Relaxed surfaces of TcMnN (P63mc)

Miller indices refer to the conventional cell with roughly a = 2.7 Å, c = 9.3 Å. A slab's termination, or an adsorbate's site, needn't be the most stable one. Unless it was free, the lattice is the bulk crystal's, which may come from another functional.

A (0001) slab (16 Mn, 16 N and 16 Tc atoms), relaxed in r2SCAN with the first 28 atoms held:
48
Lattice="4.8735 0 0 0 5.5753 0 0 0 33.8295" pbc="T T F"
N 1.619 0.006 12.067
N 4.056 1.388 12.067
N 1.619 2.794 12.067
N 4.056 4.175 12.067
Tc 3.225 0.027 13.363
Tc 0.788 1.367 13.363
Tc 3.225 2.815 13.363
Tc 0.788 4.155 13.363
Mn 4.021 1.424 15.503
Mn 1.584 2.757 15.503
Mn 4.021 4.212 15.503
Mn 1.584 5.545 15.503
N 3.254 0.006 16.915
N 0.818 1.388 16.915
N 3.254 2.794 16.915
N 0.818 4.175 16.915
Tc 1.649 0.027 18.21
Tc 4.086 1.367 18.21
Tc 1.649 2.815 18.21
Tc 4.086 4.155 18.21
Mn 0.853 1.424 20.351
Mn 3.289 2.757 20.351
Mn 0.853 4.212 20.351
Mn 3.289 5.545 20.351
N 1.619 0.006 21.762
N 4.056 1.388 21.762
N 1.619 2.794 21.762
N 4.056 4.175 21.762
N 3.313 0.073 7.53
N 0.878 4.106 7.531
Tc 1.66 0.058 8.505
Tc 4.098 4.123 8.505
Tc 4.12 1.437 8.564
Tc 1.684 2.742 8.565
Mn 0.854 4.223 10.635
Mn 3.29 5.534 10.635
Mn 0.828 1.438 10.68
Mn 3.265 2.743 10.68
Tc 0.786 1.391 23.044
Tc 3.223 2.791 23.044
Tc 3.233 0.033 23.069
Tc 0.796 4.149 23.069
Mn 4.05 4.265 25.209
Mn 1.613 5.492 25.209
Mn 4.114 1.522 25.309
Mn 1.677 2.66 25.308
N 0.797 1.22 26.149
N 3.233 2.962 26.15

A (0001) slab (16 Mn, 16 N and 16 Tc atoms), relaxed in r2SCAN with the first 24 atoms held:
48
Lattice="4.8735 0 0 0 5.5753 0 0 0 31.6891" pbc="T T F"
Mn 0.853 1.424 12.067
Mn 3.289 2.757 12.067
Mn 0.853 4.212 12.067
Mn 3.289 5.545 12.067
N 1.619 0.006 13.479
N 4.056 1.388 13.479
N 1.619 2.794 13.479
N 4.056 4.175 13.479
Tc 3.225 0.027 14.774
Tc 0.788 1.367 14.774
Tc 3.225 2.815 14.774
Tc 0.788 4.155 14.774
Mn 4.021 1.424 16.915
Mn 1.584 2.757 16.915
Mn 4.021 4.212 16.915
Mn 1.584 5.545 16.915
N 3.254 0.006 18.326
N 0.818 1.388 18.326
N 3.254 2.794 18.326
N 0.818 4.175 18.326
Tc 1.649 0.027 19.622
Tc 4.086 1.367 19.622
Tc 1.649 2.815 19.622
Tc 4.086 4.155 19.622
Mn 4.082 1.468 7.236
Mn 1.646 2.713 7.236
Mn 4.082 4.256 7.236
Mn 1.646 5.501 7.236
N 3.257 0.012 8.631
N 0.82 1.381 8.631
N 3.257 2.8 8.631
N 0.82 4.169 8.631
Tc 1.649 0.019 9.931
Tc 4.086 1.375 9.931
Tc 1.649 2.807 9.931
Tc 4.086 4.163 9.931
Mn 0.864 1.428 21.767
Mn 3.3 2.753 21.767
Mn 0.864 4.216 21.767
Mn 3.3 5.541 21.767
N 1.481 0.03 23.217
N 3.918 1.364 23.217
N 1.481 2.818 23.217
N 3.918 4.151 23.217
Tc 0.63 1.422 24.481
Tc 3.066 2.76 24.481
Tc 0.63 4.21 24.481
Tc 3.066 5.547 24.481
